Relaxed structures from a DFT study of an adlayer of N(CH3)2 on Al-terminated θ-CuAl2(001)

They can include metastable forms and reference structures, such as a clean host or a free molecule. Learned potentials proposed many of the starting structures, and made any amorphous part.

A slab (Al64C10Cu24H30N5), relaxed in rev-vdW-DF2 with the first 48 atoms held:
133
Lattice="12.0884 0 0 0 12.0884 0 0 0 25" pbc="T T F"
Al 3.979 0.957 6
Al 10.023 0.957 6
Al 0.957 2.065 6
Al 7.001 2.065 6
Al 5.088 3.979 6
Al 11.132 3.979 6
Al 2.065 5.088 6
Al 8.11 5.088 6
Al 3.979 7.001 6
Al 10.023 7.001 6
Al 0.957 8.11 6
Al 7.001 8.11 6
Al 5.088 10.023 6
Al 11.132 10.023 6
Al 2.065 11.132 6
Al 8.11 11.132 6
Cu 0 0 7.218
Cu 6.044 0 7.218
Cu 3.022 3.022 7.218
Cu 9.066 3.022 7.218
Cu 0 6.044 7.218
Cu 6.044 6.044 7.218
Cu 3.022 9.066 7.218
Cu 9.066 9.066 7.218
Al 2.065 0.957 8.435
Al 8.11 0.957 8.435
Al 5.088 2.065 8.435
Al 11.132 2.065 8.435
Al 0.957 3.979 8.435
Al 7.001 3.979 8.435
Al 3.979 5.088 8.435
Al 10.023 5.088 8.435
Al 2.065 7.001 8.435
Al 8.11 7.001 8.435
Al 5.088 8.11 8.435
Al 11.132 8.11 8.435
Al 0.957 10.023 8.435
Al 7.001 10.023 8.435
Al 3.979 11.132 8.435
Al 10.023 11.132 8.435
Cu 0 0 9.653
Cu 6.044 0 9.653
Cu 3.022 3.022 9.653
Cu 9.066 3.022 9.653
Cu 0 6.044 9.653
Cu 6.044 6.044 9.653
Cu 3.022 9.066 9.653
Cu 9.066 9.066 9.653
Al 0.944 2.106 10.74
Al 2.116 5.105 10.719
Al 8.157 5.094 10.703
Al 4.005 6.992 10.736
Al 10.026 6.991 10.708
Al 4.004 0.999 10.849
Al 9.985 0.952 10.779
Al 7.008 2.059 10.763
Al 5.075 9.99 10.813
Al 2.072 11.182 10.751
Al 8.073 11.159 10.795
Al 5.115 3.955 10.893
Al 11.131 4.036 10.855
Al 0.927 8.137 10.874
Al 6.984 8.098 10.874
Al 11.103 9.993 10.892
Cu 3.082 3.034 12.071
Cu 9.181 3.029 12.129
Cu 6.095 6.001 12.145
Cu 0.029 6.077 12.136
Cu 5.986 0.008 12.205
Cu 3.027 9.021 12.158
Cu 8.979 9.137 12.214
Cu 11.988 12.026 12.156
Al 11.36 2.178 12.927
Al 2.298 6.724 12.91
Al 8.428 6.69 12.885
Al 1.081 4.027 13.029
Al 7.123 3.972 12.966
Al 6.714 9.85 12.993
Al 3.757 11.29 12.974
Al 9.681 11.441 12.971
Al 1.937 1.045 13.118
Al 10.965 7.998 13.141
Al 0.972 10.006 13.083
Al 7.662 1.414 13.336
Al 4.82 7.7 13.272
Al 5.014 2.211 13.422
Al 4.152 4.867 13.449
Al 10.361 4.966 13.592
N 12.044 8.989 14.547
N 8.794 0.362 14.602
N 5.822 8.821 14.591
H 10.103 2.036 14.899
H 1.244 7.304 14.873
H 7.534 7.563 14.87
H 10.731 10.628 14.876
N 4.515 3.568 14.976
H 4.081 10.013 14.959
H 7.314 10.97 14.958
H 2.496 2.908 15.139
H 6.501 4.216 15.393
N 10.512 4.904 15.443
C 0.74 8.103 15.439
C 9.674 1.19 15.461
C 6.776 8.097 15.463
C 4.926 9.565 15.506
C 11.283 9.874 15.454
C 8.03 11.585 15.523
H 0.504 4.612 15.587
H 8.473 5.341 15.702
C 3.326 3.229 15.785
H 10.497 0.597 15.897
C 5.575 3.949 15.924
H 1.508 8.676 15.989
H 5.464 10.368 16.038
H 6.247 7.356 16.09
H 7.306 8.8 16.128
H 10.562 9.293 16.057
H 11.967 10.411 16.136
H 8.696 10.916 16.094
H 7.451 0.109 16.238
C 11.684 4.555 16.209
H 0.073 7.605 16.165
H 9.086 1.631 16.287
C 9.345 5.011 16.29
H 4.499 8.877 16.259
H 2.988 4.099 16.38
H 3.557 2.404 16.483
H 5.263 4.821 16.531
H 5.81 3.115 16.613
H 11.642 3.524 16.632
H 9.075 4.048 16.782
H 11.824 5.246 17.069
H 9.501 5.75 17.108

A slab (Al64C10Cu24H30N5), relaxed in rev-vdW-DF2 with the first 48 atoms held:
133
Lattice="12.0884 0 0 0 12.0884 0 0 0 25" pbc="T T F"
Al 3.979 0.957 6
Al 10.023 0.957 6
Al 0.957 2.065 6
Al 7.001 2.065 6
Al 5.088 3.979 6
Al 11.132 3.979 6
Al 2.065 5.088 6
Al 8.11 5.088 6
Al 3.979 7.001 6
Al 10.023 7.001 6
Al 0.957 8.11 6
Al 7.001 8.11 6
Al 5.088 10.023 6
Al 11.132 10.023 6
Al 2.065 11.132 6
Al 8.11 11.132 6
Cu 0 0 7.218
Cu 6.044 0 7.218
Cu 3.022 3.022 7.218
Cu 9.066 3.022 7.218
Cu 0 6.044 7.218
Cu 6.044 6.044 7.218
Cu 3.022 9.066 7.218
Cu 9.066 9.066 7.218
Al 2.065 0.957 8.435
Al 8.11 0.957 8.435
Al 5.088 2.065 8.435
Al 11.132 2.065 8.435
Al 0.957 3.979 8.435
Al 7.001 3.979 8.435
Al 3.979 5.088 8.435
Al 10.023 5.088 8.435
Al 2.065 7.001 8.435
Al 8.11 7.001 8.435
Al 5.088 8.11 8.435
Al 11.132 8.11 8.435
Al 0.957 10.023 8.435
Al 7.001 10.023 8.435
Al 3.979 11.132 8.435
Al 10.023 11.132 8.435
Cu 0 0 9.653
Cu 6.044 0 9.653
Cu 3.022 3.022 9.653
Cu 9.066 3.022 9.653
Cu 0 6.044 9.653
Cu 6.044 6.044 9.653
Cu 3.022 9.066 9.653
Cu 9.066 9.066 9.653
Al 11.17 3.956 10.721
Al 8.141 5.079 10.714
Al 3.941 7.001 10.701
Al 11.152 9.962 10.708
Al 10.035 0.884 10.836
Al 3.966 0.979 10.823
Al 0.993 2.084 10.751
Al 7.01 2.07 10.813
Al 5.147 3.977 10.805
Al 2.024 5.099 10.848
Al 10.017 6.973 10.755
Al 0.979 8.066 10.843
Al 6.934 8.12 10.794
Al 5.046 10.016 10.832
Al 8.111 11.11 10.817
Al 2.071 11.186 10.788
Cu 0.043 0.066 12.147
Cu 9.108 2.885 12.123
Cu 12.073 6.036 12.078
Cu 6.075 6.056 12.115
Cu 8.954 9.051 12.143
Cu 3.096 3.101 12.189
Cu 2.958 9.13 12.181
Cu 6.007 12.07 12.264
Al 3.84 5.314 12.839
Al 11.377 2.379 12.92
Al 8.306 6.825 12.912
Al 0.792 9.891 12.945
Al 8.291 0.696 12.962
Al 5.321 2.28 12.968
Al 6.706 9.769 12.966
Al 3.696 11.39 12.978
Al 10.12 4.929 13.102
Al 11.022 8.056 13.091
Al 7.381 4.226 13.177
Al 10.306 10.825 13.161
Al 1.776 1.439 13.312
Al 4.641 7.782 13.261
Al 1.131 4.317 13.511
Al 1.816 7.042 13.473
N 2.752 0.279 14.619
N 6.328 3.248 14.559
N 5.769 8.779 14.585
N 9.312 11.851 14.558
H 5.141 4.987 14.831
H 10.879 1.19 14.857
H 7.632 1.607 14.921
H 7.084 7.116 14.88
H 4.332 10.302 14.924
H 7.892 10.31 14.883
H 1.037 11.124 14.921
H 4.355 1.631 14.958
N 1.319 5.716 15.039
H 11.321 6.149 15.114
C 10.159 0.595 15.438
C 5.564 4.164 15.427
C 3.669 0.99 15.529
C 7.069 2.368 15.478
H 3.348 5.433 15.543
C 6.59 7.913 15.459
C 5.021 9.665 15.496
C 8.483 11.033 15.461
C 1.87 11.563 15.493
C 0.073 5.948 15.794
H 9.552 1.285 16.049
H 4.75 3.639 15.955
C 2.375 5.494 16.039
H 7.364 8.487 15.995
H 2.421 10.748 15.993
H 4.274 0.282 16.123
H 7.787 2.951 16.083
H 5.703 10.314 16.074
H 7.795 11.661 16.056
H 10.743 12.04 16.121
H 3.103 1.637 16.225
H 6.379 1.843 16.164
H 6.232 4.618 16.183
H 5.947 7.416 16.21
H 4.416 9.071 16.206
H 9.121 10.458 16.157
H 1.421 0.119 16.272
H 11.901 5.067 16.41
H 0.185 6.82 16.466
H 2.2 4.559 16.607
H 2.41 6.33 16.764

A slab (Al64C10Cu24H30N5), relaxed in rev-vdW-DF2 with the first 48 atoms held:
133
Lattice="12.0884 0 0 0 12.0884 0 0 0 25" pbc="T T F"
Al 3.979 0.957 6
Al 10.023 0.957 6
Al 0.957 2.065 6
Al 7.001 2.065 6
Al 5.088 3.979 6
Al 11.132 3.979 6
Al 2.065 5.088 6
Al 8.11 5.088 6
Al 3.979 7.001 6
Al 10.023 7.001 6
Al 0.957 8.11 6
Al 7.001 8.11 6
Al 5.088 10.023 6
Al 11.132 10.023 6
Al 2.065 11.132 6
Al 8.11 11.132 6
Cu 0 0 7.218
Cu 6.044 0 7.218
Cu 3.022 3.022 7.218
Cu 9.066 3.022 7.218
Cu 0 6.044 7.218
Cu 6.044 6.044 7.218
Cu 3.022 9.066 7.218
Cu 9.066 9.066 7.218
Al 2.065 0.957 8.435
Al 8.11 0.957 8.435
Al 5.088 2.065 8.435
Al 11.132 2.065 8.435
Al 0.957 3.979 8.435
Al 7.001 3.979 8.435
Al 3.979 5.088 8.435
Al 10.023 5.088 8.435
Al 2.065 7.001 8.435
Al 8.11 7.001 8.435
Al 5.088 8.11 8.435
Al 11.132 8.11 8.435
Al 0.957 10.023 8.435
Al 7.001 10.023 8.435
Al 3.979 11.132 8.435
Al 10.023 11.132 8.435
Cu 0 0 9.653
Cu 6.044 0 9.653
Cu 3.022 3.022 9.653
Cu 9.066 3.022 9.653
Cu 0 6.044 9.653
Cu 6.044 6.044 9.653
Cu 3.022 9.066 9.653
Cu 9.066 9.066 9.653
Al 11.169 3.956 10.72
Al 8.141 5.079 10.714
Al 3.94 7 10.7
Al 11.152 9.961 10.708
Al 10.035 0.885 10.838
Al 3.966 0.978 10.823
Al 0.993 2.085 10.751
Al 7.01 2.07 10.812
Al 5.147 3.977 10.805
Al 2.024 5.098 10.847
Al 10.017 6.973 10.755
Al 0.979 8.066 10.842
Al 6.934 8.12 10.793
Al 5.046 10.016 10.832
Al 8.111 11.11 10.817
Al 2.071 11.186 10.788
Cu 0.043 0.067 12.147
Cu 9.107 2.885 12.124
Cu 12.073 6.036 12.078
Cu 6.074 6.057 12.115
Cu 8.954 9.052 12.142
Cu 3.099 3.101 12.19
Cu 2.957 9.129 12.181
Cu 6.006 12.069 12.264
Al 3.839 5.315 12.839
Al 11.378 2.381 12.921
Al 8.306 6.827 12.912
Al 0.792 9.892 12.945
Al 8.288 0.696 12.963
Al 5.325 2.28 12.967
Al 6.707 9.769 12.966
Al 3.694 11.388 12.978
Al 10.119 4.93 13.101
Al 11.022 8.056 13.09
Al 7.382 4.23 13.179
Al 10.305 10.826 13.159
Al 1.778 1.439 13.313
Al 4.641 7.784 13.259
Al 1.134 4.319 13.513
Al 1.816 7.044 13.472
N 2.753 0.277 14.618
N 6.329 3.25 14.56
N 5.769 8.778 14.585
N 9.31 11.851 14.558
H 5.128 4.979 14.829
H 10.873 1.196 14.858
H 7.668 1.638 14.921
H 7.08 7.112 14.88
H 4.337 10.305 14.925
H 7.894 10.307 14.883
H 1.034 11.128 14.921
H 4.364 1.619 14.957
N 1.32 5.722 15.04
H 11.32 6.148 15.112
C 10.158 0.594 15.438
C 5.555 4.159 15.425
C 3.671 0.986 15.528
C 7.074 2.374 15.479
H 3.35 5.451 15.547
C 6.588 7.91 15.458
C 5.022 9.664 15.496
C 8.482 11.033 15.461
C 1.869 11.562 15.492
C 0.073 5.951 15.793
H 4.743 3.628 15.951
C 2.375 5.506 16.041
H 7.365 8.483 15.994
H 2.418 10.744 15.989
H 4.269 0.276 16.127
H 9.551 1.278 16.056
H 6.387 1.822 16.145
H 7.768 2.965 16.103
H 5.704 10.31 16.077
H 7.792 11.66 16.054
H 10.748 12.038 16.116
H 3.107 1.639 16.22
H 6.217 4.618 16.184
H 5.945 7.416 16.21
H 4.413 9.07 16.204
H 9.12 10.459 16.159
H 1.424 0.118 16.274
H 11.903 5.071 16.412
H 0.181 6.825 16.463
H 2.206 4.57 16.609
H 2.404 6.342 16.766

A slab (Al64C12Cu24H36N6), relaxed in rev-vdW-DF2 with the first 48 atoms held:
142
Lattice="12.0884 0 0 0 12.0884 0 0 0 25" pbc="T T F"
Al 3.979 0.957 6
Al 10.023 0.957 6
Al 0.957 2.065 6
Al 7.001 2.065 6
Al 5.088 3.979 6
Al 11.132 3.979 6
Al 2.065 5.088 6
Al 8.11 5.088 6
Al 3.979 7.001 6
Al 10.023 7.001 6
Al 0.957 8.11 6
Al 7.001 8.11 6
Al 5.088 10.023 6
Al 11.132 10.023 6
Al 2.065 11.132 6
Al 8.11 11.132 6
Cu 0 0 7.218
Cu 6.044 0 7.218
Cu 3.022 3.022 7.218
Cu 9.066 3.022 7.218
Cu 0 6.044 7.218
Cu 6.044 6.044 7.218
Cu 3.022 9.066 7.218
Cu 9.066 9.066 7.218
Al 2.065 0.957 8.435
Al 8.11 0.957 8.435
Al 5.088 2.065 8.435
Al 11.132 2.065 8.435
Al 0.957 3.979 8.435
Al 7.001 3.979 8.435
Al 3.979 5.088 8.435
Al 10.023 5.088 8.435
Al 2.065 7.001 8.435
Al 8.11 7.001 8.435
Al 5.088 8.11 8.435
Al 11.132 8.11 8.435
Al 0.957 10.023 8.435
Al 7.001 10.023 8.435
Al 3.979 11.132 8.435
Al 10.023 11.132 8.435
Cu 0 0 9.653
Cu 6.044 0 9.653
Cu 3.022 3.022 9.653
Cu 9.066 3.022 9.653
Cu 0 6.044 9.653
Cu 6.044 6.044 9.653
Cu 3.022 9.066 9.653
Cu 9.066 9.066 9.653
Al 3.942 0.946 10.704
Al 0.952 2.118 10.713
Al 11.145 3.986 10.696
Al 3.942 6.99 10.704
Al 0.952 8.162 10.712
Al 11.145 10.03 10.697
Al 6.971 2.046 10.822
Al 5.093 3.941 10.812
Al 2.017 5.107 10.841
Al 8.162 5.07 10.819
Al 6.971 8.091 10.822
Al 5.093 9.985 10.812
Al 8.162 11.114 10.82
Al 2.017 11.151 10.84
Al 10.043 0.941 10.863
Al 10.043 6.985 10.864
Cu 0.035 0.073 12.135
Cu 2.969 3.155 12.127
Cu 0.035 6.118 12.135
Cu 2.968 9.2 12.127
Cu 9.039 2.972 12.188
Cu 6.105 6.005 12.179
Cu 9.04 9.016 12.188
Cu 6.106 12.049 12.179
Al 11.449 2.367 12.88
Al 3.858 5.298 12.897
Al 11.451 8.412 12.88
Al 3.857 11.342 12.896
Al 8.314 0.726 12.982
Al 6.794 3.761 12.982
Al 8.313 6.771 12.981
Al 6.795 9.804 12.983
Al 2.026 1.137 13.08
Al 2.026 7.181 13.08
Al 4.742 1.813 13.183
Al 10.373 4.83 13.187
Al 4.74 7.857 13.183
Al 10.374 10.874 13.188
Al 1.128 4.325 13.608
Al 1.13 10.372 13.611
N 5.758 2.825 14.572
N 9.326 5.846 14.556
N 5.758 8.868 14.573
N 9.327 11.89 14.557
H 7.189 1.29 14.918
H 10.624 1.481 14.851
H 8.111 4.138 14.895
H 4.143 4.208 14.888
H 7.181 7.326 14.917
H 10.619 7.528 14.85
H 8.11 10.183 14.895
H 4.15 10.259 14.888
C 10.101 0.708 15.435
C 4.943 3.697 15.449
C 10.099 6.754 15.434
C 4.944 9.742 15.45
C 6.548 1.978 15.488
N 1.226 4.442 15.464
C 8.585 4.95 15.466
C 6.546 8.02 15.487
N 1.226 10.488 15.467
C 8.585 10.994 15.466
H 1.871 0.4 15.64
H 1.838 6.453 15.638
H 0.61 2.443 15.7
H 0.586 8.496 15.703
H 5.565 4.46 15.949
H 10.859 0.144 16.006
H 7.813 5.495 16.038
H 10.858 6.191 16.005
H 5.569 10.498 15.955
H 7.814 11.54 16.039
H 9.431 1.226 16.145
H 5.879 1.364 16.119
H 9.428 7.271 16.144
H 5.876 7.41 16.122
H 7.189 8.627 16.149
H 7.186 2.588 16.152
H 4.437 3.092 16.223
H 9.28 4.478 16.185
H 4.432 9.136 16.22
H 9.28 10.521 16.185
C 1.013 3.277 16.295
C 1.695 5.552 16.257
C 0.994 9.327 16.299
C 1.706 11.593 16.261
H 1.951 2.918 16.779
H 2.672 5.343 16.755
H 1.925 8.96 16.79
H 2.673 11.368 16.77
H 0.294 3.486 17.118
H 0.98 5.81 17.069
H 0.272 9.547 17.117
H 0.987 11.866 17.065

A slab (Al64C12Cu24H36N6), relaxed in rev-vdW-DF2 with the first 48 atoms held:
142
Lattice="12.0884 0 0 0 12.0884 0 0 0 25" pbc="T T F"
Al 3.979 0.957 6
Al 10.023 0.957 6
Al 0.957 2.065 6
Al 7.001 2.065 6
Al 5.088 3.979 6
Al 11.132 3.979 6
Al 2.065 5.088 6
Al 8.11 5.088 6
Al 3.979 7.001 6
Al 10.023 7.001 6
Al 0.957 8.11 6
Al 7.001 8.11 6
Al 5.088 10.023 6
Al 11.132 10.023 6
Al 2.065 11.132 6
Al 8.11 11.132 6
Cu 0 0 7.218
Cu 6.044 0 7.218
Cu 3.022 3.022 7.218
Cu 9.066 3.022 7.218
Cu 0 6.044 7.218
Cu 6.044 6.044 7.218
Cu 3.022 9.066 7.218
Cu 9.066 9.066 7.218
Al 2.065 0.957 8.435
Al 8.11 0.957 8.435
Al 5.088 2.065 8.435
Al 11.132 2.065 8.435
Al 0.957 3.979 8.435
Al 7.001 3.979 8.435
Al 3.979 5.088 8.435
Al 10.023 5.088 8.435
Al 2.065 7.001 8.435
Al 8.11 7.001 8.435
Al 5.088 8.11 8.435
Al 11.132 8.11 8.435
Al 0.957 10.023 8.435
Al 7.001 10.023 8.435
Al 3.979 11.132 8.435
Al 10.023 11.132 8.435
Cu 0 0 9.653
Cu 6.044 0 9.653
Cu 3.022 3.022 9.653
Cu 9.066 3.022 9.653
Cu 0 6.044 9.653
Cu 6.044 6.044 9.653
Cu 3.022 9.066 9.653
Cu 9.066 9.066 9.653
Al 2.058 5.101 10.697
Al 8.103 5.101 10.696
Al 3.927 6.997 10.713
Al 9.971 6.997 10.712
Al 5.098 9.986 10.704
Al 11.143 9.986 10.704
Al 3.998 0.927 10.822
Al 10.042 0.927 10.823
Al 0.974 2.118 10.819
Al 7.019 2.117 10.819
Al 0.937 8.061 10.841
Al 6.982 8.061 10.841
Al 2.103 11.137 10.812
Al 8.147 11.137 10.812
Al 5.104 3.999 10.863
Al 11.148 3.999 10.863
Cu 5.971 6.079 12.135
Cu 12.014 6.08 12.134
Cu 2.888 9.012 12.128
Cu 8.933 9.014 12.127
Cu 0.04 0.061 12.179
Cu 6.083 0.06 12.179
Cu 3.073 2.996 12.188
Cu 9.117 2.995 12.188
Al 3.678 5.407 12.88
Al 9.721 5.405 12.879
Al 0.746 9.902 12.897
Al 6.79 9.901 12.897
Al 2.285 0.751 12.983
Al 8.327 0.75 12.983
Al 5.319 2.269 12.981
Al 11.363 2.27 12.981
Al 4.907 8.069 13.082
Al 10.95 8.07 13.08
Al 1.214 4.33 13.186
Al 7.258 4.329 13.186
Al 4.231 10.784 13.183
Al 10.276 10.787 13.182
Al 1.717 7.172 13.609
Al 7.762 7.173 13.61
N 0.2 3.283 14.556
N 6.243 3.282 14.556
N 3.221 11.804 14.572
N 9.264 11.804 14.572
H 4.551 4.563 14.85
H 4.763 1.139 14.916
H 10.8 1.145 14.917
H 1.914 2.075 14.894
H 7.957 2.075 14.895
H 10.597 4.565 14.852
H 1.829 10.196 14.89
H 7.876 10.193 14.888
C 5.334 4.055 15.433
C 11.381 4.056 15.434
C 8.393 10.989 15.45
C 4.071 0.504 15.487
C 10.112 0.505 15.487
C 1.099 2.544 15.464
C 7.141 2.544 15.465
N 1.599 7.261 15.465
N 7.645 7.266 15.466
C 2.348 10.991 15.45
H 5.642 7.902 15.64
H 11.677 7.876 15.638
H 3.598 6.644 15.702
H 9.638 6.63 15.702
H 0.557 1.768 16.034
H 6.599 1.769 16.036
H 5.894 4.823 15.995
H 11.942 4.825 15.994
H 1.591 11.617 15.955
H 7.635 11.612 15.955
H 3.464 1.146 16.149
H 4.681 11.922 16.12
H 10.727 11.924 16.117
H 9.504 1.142 16.152
H 1.566 3.24 16.186
H 7.609 3.24 16.186
H 4.827 3.384 16.151
H 10.875 3.386 16.153
H 2.954 10.479 16.221
H 8.999 10.478 16.22
C 2.763 7.047 16.297
C 8.808 7.041 16.297
C 0.489 7.734 16.257
C 6.539 7.746 16.26
H 3.12 7.984 16.783
H 9.175 7.975 16.782
H 0.7 8.71 16.754
H 6.76 8.717 16.763
H 2.551 6.327 17.119
H 8.591 6.323 17.12
H 0.23 7.02 17.07
H 6.272 7.03 17.068

A slab (Al64C12Cu24H36N6), relaxed in rev-vdW-DF2 with the first 48 atoms held:
142
Lattice="12.0884 0 0 0 12.0884 0 0 0 25" pbc="T T F"
Al 3.979 0.957 6
Al 10.023 0.957 6
Al 0.957 2.065 6
Al 7.001 2.065 6
Al 5.088 3.979 6
Al 11.132 3.979 6
Al 2.065 5.088 6
Al 8.11 5.088 6
Al 3.979 7.001 6
Al 10.023 7.001 6
Al 0.957 8.11 6
Al 7.001 8.11 6
Al 5.088 10.023 6
Al 11.132 10.023 6
Al 2.065 11.132 6
Al 8.11 11.132 6
Cu 0 0 7.218
Cu 6.044 0 7.218
Cu 3.022 3.022 7.218
Cu 9.066 3.022 7.218
Cu 0 6.044 7.218
Cu 6.044 6.044 7.218
Cu 3.022 9.066 7.218
Cu 9.066 9.066 7.218
Al 2.065 0.957 8.435
Al 8.11 0.957 8.435
Al 5.088 2.065 8.435
Al 11.132 2.065 8.435
Al 0.957 3.979 8.435
Al 7.001 3.979 8.435
Al 3.979 5.088 8.435
Al 10.023 5.088 8.435
Al 2.065 7.001 8.435
Al 8.11 7.001 8.435
Al 5.088 8.11 8.435
Al 11.132 8.11 8.435
Al 0.957 10.023 8.435
Al 7.001 10.023 8.435
Al 3.979 11.132 8.435
Al 10.023 11.132 8.435
Cu 0 0 9.653
Cu 6.044 0 9.653
Cu 3.022 3.022 9.653
Cu 9.066 3.022 9.653
Cu 0 6.044 9.653
Cu 6.044 6.044 9.653
Cu 3.022 9.066 9.653
Cu 9.066 9.066 9.653
Al 10.03 0.931 10.734
Al 3.95 0.959 10.695
Al 11.156 3.902 10.701
Al 0.932 8.188 10.7
Al 8.137 11.13 10.697
Al 2.058 11.157 10.734
Al 6.94 2.053 10.835
Al 5.064 3.965 10.821
Al 8.115 5.068 10.824
Al 2.075 5.152 10.8
Al 10.012 6.937 10.801
Al 3.973 7.02 10.825
Al 7.024 8.123 10.82
Al 5.149 10.035 10.835
Al 0.987 1.987 10.881
Al 11.1 10.102 10.881
Cu 6.044 0.002 12.122
Cu 8.945 2.979 12.136
Cu 0 6.045 12.095
Cu 3.147 9.111 12.137
Cu -0.001 -0.001 12.205
Cu 2.953 3.092 12.161
Cu 9.131 8.998 12.162
Cu 6.043 6.042 12.253
Al 8.418 0.672 12.887
Al 0.758 3.84 12.886
Al 11.33 8.25 12.884
Al 3.674 11.42 12.883
Al 6.748 3.763 12.969
Al 3.761 5.307 12.971
Al 8.322 6.779 12.972
Al 5.345 8.322 12.971
Al 10.981 1.983 13.134
Al 1.11 10.106 13.136
Al 4.707 1.802 13.192
Al 10.28 4.741 13.179
Al 1.808 7.351 13.178
Al 7.378 10.294 13.196
Al 1.831 1.207 13.667
Al 10.256 10.878 13.67
N 5.81 2.772 14.552
N 9.32 5.825 14.563
N 2.764 6.265 14.563
N 6.282 9.317 14.556
H 7.06 1.063 14.788
H 4.982 10.989 14.794
H 4.459 4.368 14.939
H 7.786 4.398 14.918
H 1.063 4.993 14.856
H 11.001 7.124 14.858
H 4.32 7.667 14.922
H 7.704 7.784 14.934
C 6.626 1.871 15.396
C 1.89 5.442 15.43
C 10.194 6.644 15.435
C 5.452 10.201 15.402
N 1.752 1.356 15.519
C 5.063 3.634 15.489
C 8.458 5.058 15.483
C 3.624 7.03 15.485
C 7.039 8.461 15.489
N 10.338 10.726 15.521
H 0.013 2.542 15.673
H 12.064 9.52 15.672
H 3.464 0.163 15.797
H 8.642 11.941 15.804
H 7.442 2.411 15.905
H 2.449 4.629 15.924
H 4.659 9.642 15.927
H 9.629 7.433 15.958
H 4.379 3.033 16.113
H 7.841 5.73 16.107
H 4.217 6.357 16.129
H 3.014 7.686 16.132
H 6.36 7.847 16.108
H 5.99 1.397 16.166
H 5.753 4.189 16.151
H 9.069 4.424 16.151
H 10.681 6.001 16.191
H 1.428 6.075 16.21
H 7.67 9.074 16.156
H 6.082 10.702 16.16
C 0.709 1.973 16.309
C 11.372 10.093 16.31
C 2.659 0.631 16.383
C 9.438 11.457 16.388
H 0.114 1.223 16.874
H 11.975 10.833 16.881
H 9.961 0.161 16.969
H 2.146 11.914 16.956
H 3.13 1.3 17.14
H 1.129 2.676 17.064
H 10.943 9.391 17.06
H 8.955 10.789 17.138

A slab (Al64C14Cu24H42N7), relaxed in rev-vdW-DF2 with the first 48 atoms held:
151
Lattice="12.0884 0 0 0 12.0884 0 0 0 25" pbc="T T F"
Al 3.979 0.957 6
Al 10.023 0.957 6
Al 0.957 2.065 6
Al 7.001 2.065 6
Al 5.088 3.979 6
Al 11.132 3.979 6
Al 2.065 5.088 6
Al 8.11 5.088 6
Al 3.979 7.001 6
Al 10.023 7.001 6
Al 0.957 8.11 6
Al 7.001 8.11 6
Al 5.088 10.023 6
Al 11.132 10.023 6
Al 2.065 11.132 6
Al 8.11 11.132 6
Cu 0 0 7.218
Cu 6.044 0 7.218
Cu 3.022 3.022 7.218
Cu 9.066 3.022 7.218
Cu 0 6.044 7.218
Cu 6.044 6.044 7.218
Cu 3.022 9.066 7.218
Cu 9.066 9.066 7.218
Al 2.065 0.957 8.435
Al 8.11 0.957 8.435
Al 5.088 2.065 8.435
Al 11.132 2.065 8.435
Al 0.957 3.979 8.435
Al 7.001 3.979 8.435
Al 3.979 5.088 8.435
Al 10.023 5.088 8.435
Al 2.065 7.001 8.435
Al 8.11 7.001 8.435
Al 5.088 8.11 8.435
Al 11.132 8.11 8.435
Al 0.957 10.023 8.435
Al 7.001 10.023 8.435
Al 3.979 11.132 8.435
Al 10.023 11.132 8.435
Cu 0 0 9.653
Cu 6.044 0 9.653
Cu 3.022 3.022 9.653
Cu 9.066 3.022 9.653
Cu 0 6.044 9.653
Cu 6.044 6.044 9.653
Cu 3.022 9.066 9.653
Cu 9.066 9.066 9.653
Al 2.032 5.085 10.71
Al 8.139 5.139 10.668
Al 3.894 6.978 10.7
Al 5.13 9.958 10.68
Al 3.978 0.917 10.831
Al 10.03 0.936 10.754
Al 0.941 2.108 10.813
Al 7.014 2.143 10.799
Al 10.028 7.055 10.762
Al 7.013 8.034 10.845
Al 0.906 8.121 10.766
Al 2.087 11.141 10.768
Al 8.156 11.138 10.807
Al 5.071 3.985 10.855
Al 11.144 4.045 10.915
Al 11.038 10.027 10.873
Cu 6.163 0.069 12.137
Cu 5.904 6.063 12.089
Cu 2.949 9.062 12.094
Cu 3.022 2.94 12.193
Cu 9.109 3.085 12.168
Cu 12.009 6.141 12.21
Cu 8.977 8.959 12.188
Cu 11.966 12.084 12.255
Al 0.807 9.889 12.814
Al 8.397 0.834 12.915
Al 5.308 2.223 12.941
Al 3.652 5.356 12.876
Al 9.646 5.525 12.926
Al 6.831 9.873 12.893
Al 2.16 0.684 12.982
Al 11.298 2.239 12.977
Al 4.915 8.091 13.028
Al 7.181 4.303 13.107
Al 4.284 10.929 13.081
Al 1.166 4.306 13.212
Al 11.011 8.116 13.409
Al 1.792 7.269 13.531
Al 10.14 10.625 13.578
Al 7.551 7.122 13.679
N 6.149 3.296 14.495
N 3.29 11.874 14.53
N 0.107 3.229 14.558
N 9.017 11.956 14.599
H 4.207 4.149 14.826
H 4.253 1.661 14.862
H 1.785 1.983 14.906
H 7.836 2.083 14.86
H 10.778 4.796 14.866
H 2.292 10.021 14.923
H 10.772 0.975 15.01
N 10.704 9.381 15.077
H 7.721 10.307 15.087
H 6.954 11.902 15.221
C 5.192 4.085 15.319
H 0.227 10.75 15.255
C 4.005 0.735 15.4
C 7.046 2.591 15.428
C 11.194 3.926 15.399
N 1.827 7.395 15.402
C 7.896 11.358 15.378
C 9.883 0.603 15.544
C 0.964 2.447 15.472
H 5.559 5.109 15.502
N 7.237 6.988 15.529
H 3.831 8.028 15.47
C 2.756 10.857 15.462
H 8.906 8.374 15.587
H 10.357 3.264 15.671
H 12.002 6.573 15.707
H 4.928 0.288 15.808
H 8.552 5.357 15.755
H 5.969 8.659 15.754
C 11.857 9.928 15.823
H 9.363 1.453 16.013
H 0.403 1.656 16.001
H 6.498 1.853 16.037
H 0.543 9.167 16.012
H 7.536 3.304 16.114
C 3.087 7.506 16.092
C 9.784 8.815 16.073
H 3.58 10.44 16.07
H 1.422 3.111 16.227
C 0.884 6.674 16.22
H 2.024 11.306 16.155
H 3.365 1.026 16.254
H 5.025 3.581 16.288
H 11.661 4.296 16.324
H 10.233 12.025 16.349
C 7.955 6.051 16.368
H 3.522 6.511 16.357
C 6.505 7.915 16.366
H 1.246 5.647 16.472
H 8.132 11.354 16.453
H 10.294 8.023 16.65
H 9.455 9.577 16.803
H 11.518 10.346 16.789
H 7.26 5.452 16.997
H 5.761 7.393 17.002
H 2.991 8.075 17.044
H 8.648 6.557 17.076
H 7.177 8.468 17.063
H 0.702 7.184 17.192
